Relaxed crystal structures

V2Mo2O11 (Pmn21), relaxed in r2SCAN:
{"group": "Pmn2_1", "cell": {"a": 26.145, "b": 4.134, "c": 3.725}, "sites": [["V", "4b", 0.2071, 0.1037, 0.003], ["Mo", "4b", 0.0707, 0.0876, 0.0744], ["O", "2a", 0, 0.0051, 1.0135], ["O", "4b", 0.0704, 0.4982, 0.0576], ["O", "4b", 0.0713, 1.0013, 0.5383], ["O", "4b", 0.1414, 0.0022, 1.0105], ["O", "4b", 0.2061, 0.4851, 0.0037], ["O", "4b", 0.2202, 0.0122, 0.5053]]}

Nb2Mo2O11 (Pmn21), relaxed in r2SCAN:
{"group": "Pmn2_1", "cell": {"a": 27.536, "b": 3.975, "c": 3.871}, "sites": [["Nb", "4b", 0.2021, 0.0669, 0.005], ["Mo", "4b", 0.0668, 0.0946, 0.0965], ["O", "2a", 0, 0.0134, 0.0197], ["O", "4b", 0.0665, 0.5254, 0.0571], ["O", "4b", 0.0671, 0.0385, 0.5409], ["O", "4b", 0.1336, 0.0126, 0.017], ["O", "4b", 0.2028, 0.514, 0.0039], ["O", "4b", 0.2197, 0.0071, 0.5055]]}

Nb2Mo3O14 (Pmn21), relaxed in r2SCAN:
{"group": "Pmn2_1", "cell": {"a": 34.866, "b": 3.973, "c": 3.882}, "sites": [["Nb", "4b", 0.2123, 0.0666, 0.005], ["Mo", "2a", 0, 0.0942, 0.094], ["Mo", "4b", 0.1054, 0.0946, 0.0972], ["O", "2a", 0, 0.5254, 0.0534], ["O", "2a", 0, 0.0398, 0.5374], ["O", "4b", 0.0528, 0.013, 0.0191], ["O", "4b", 0.1052, 0.5256, 0.0569], ["O", "4b", 0.1057, 0.0395, 0.5401], ["O", "4b", 0.1582, 0.0123, 0.0167], ["O", "4b", 0.2128, 0.5139, 0.0041], ["O", "4b", 0.226, 0.0074, 0.5056]]}

Nb2Mo3O14 (Pm), relaxed in r2SCAN:
{"group": "Pm", "cell": {"a": 5.521, "b": 34.87, "c": 5.52, "beta": 91.35}, "sites": [["Nb", "2c", 0, 0.2119, 0], ["Nb", "2c", 0.1867, 0.2882, 0.3128], ["Nb", "2c", 0.4994, 0.2118, 0.4999], ["Nb", "2c", 0.6866, 0.2881, 0.8131], ["Mo", "1a", 0.4781, 0, 0.4367], ["Mo", "1a", 0.964, 0, 0.935], ["Mo", "1b", 0.1231, 0.5, 0.291], ["Mo", "1b", 0.6213, 0.5, 0.7769], ["Mo", "2c", 0.1225, 0.3949, 0.2902], ["Mo", "2c", 0.4773, 0.1051, 0.4361], ["Mo", "2c", 0.6208, 0.3949, 0.775], ["Mo", "2c", 0.9621, 0.1051, 0.9344], ["O", "1a", 0.1644, 0, 0.7019], ["O", "1a", 0.264, 0, 0.2025], ["O", "1a", 0.6858, 0, 0.7807], ["O", "1a", 0.7455, 0, 0.2819], ["O", "1b", 0.3881, 0.5, 0.9772], ["O", "1b", 0.4671, 0.5, 0.4986], ["O", "1b", 0.8888, 0.5, 0.077], ["O", "1b", 0.9683, 0.5, 0.5585], ["O", "2c", 0.1639, 0.1053, 0.7024], ["O", "2c", 0.2034, 0.4474, 0.2726], ["O", "2c", 0.2062, 0.3423, 0.2787], ["O", "2c", 0.2204, 0.2261, 0.2788], ["O", "2c", 0.2264, 0.2128, 0.7755], ["O", "2c", 0.261, 0.1057, 0.2041], ["O", "2c", 0.3888, 0.3947, 0.9769], ["O", "2c", 0.4597, 0.0526, 0.5171], ["O", "2c", 0.4611, 0.2872, 0.0387], ["O", "2c", 0.4656, 0.1577, 0.5198], ["O", "2c", 0.4658, 0.274, 0.5335], ["O", "2c", 0.4655, 0.395, 0.4975], ["O", "2c", 0.6846, 0.105, 0.7792], ["O", "2c", 0.7033, 0.4474, 0.7884], ["O", "2c", 0.7052, 0.3423, 0.7835], ["O", "2c", 0.7214, 0.226, 0.7778], ["O", "2c", 0.7255, 0.2123, 0.2746], ["O", "2c", 0.7436, 0.1046, 0.28], ["O", "2c", 0.8905, 0.3942, 0.0739], ["O", "2c", 0.9625, 0.2877, 0.5399], ["O", "2c", 0.9643, 0.2739, 0.0349], ["O", "2c", 0.9664, 0.3954, 0.5565], ["O", "2c", 0.9708, 0.1577, 0.0189], ["O", "2c", 0.9754, 0.0526, 0.0171]]}

WMoO6 (P21), relaxed in r2SCAN:
{"group": "P2_1", "cell": {"a": 7.358, "b": 7.509, "c": 7.732, "beta": 90.95}, "sites": [["Mo", "2a", 0.0197, 0.0319, 0.039], ["Mo", "2a", 0.5207, 0.9748, 0.9656], ["W", "2a", 0.4965, 0.9866, 0.464], ["W", "2a", 0.9963, 0.0335, 0.5337], ["O", "2a", 0.7513, 0.0458, 0.9619], ["O", "2a", 0.7498, 0.9769, 0.5353], ["O", "2a", 0.7475, 0.4682, 0.9633], ["O", "2a", 0.751, 0.538, 0.5322], ["O", "2a", 0.0376, 0.2646, 0.0359], ["O", "2a", 0.473, 0.7489, 0.4637], ["O", "2a", 0.965, 0.2651, 0.4813], ["O", "2a", 0.5468, 0.7498, 0.0212], ["O", "2a", 0.0373, 0.0452, 0.7563], ["O", "2a", 0.4658, 0.9647, 0.7463], ["O", "2a", 0.0351, 0.4895, 0.7468], ["O", "2a", 0.4644, 0.528, 0.7546]]}
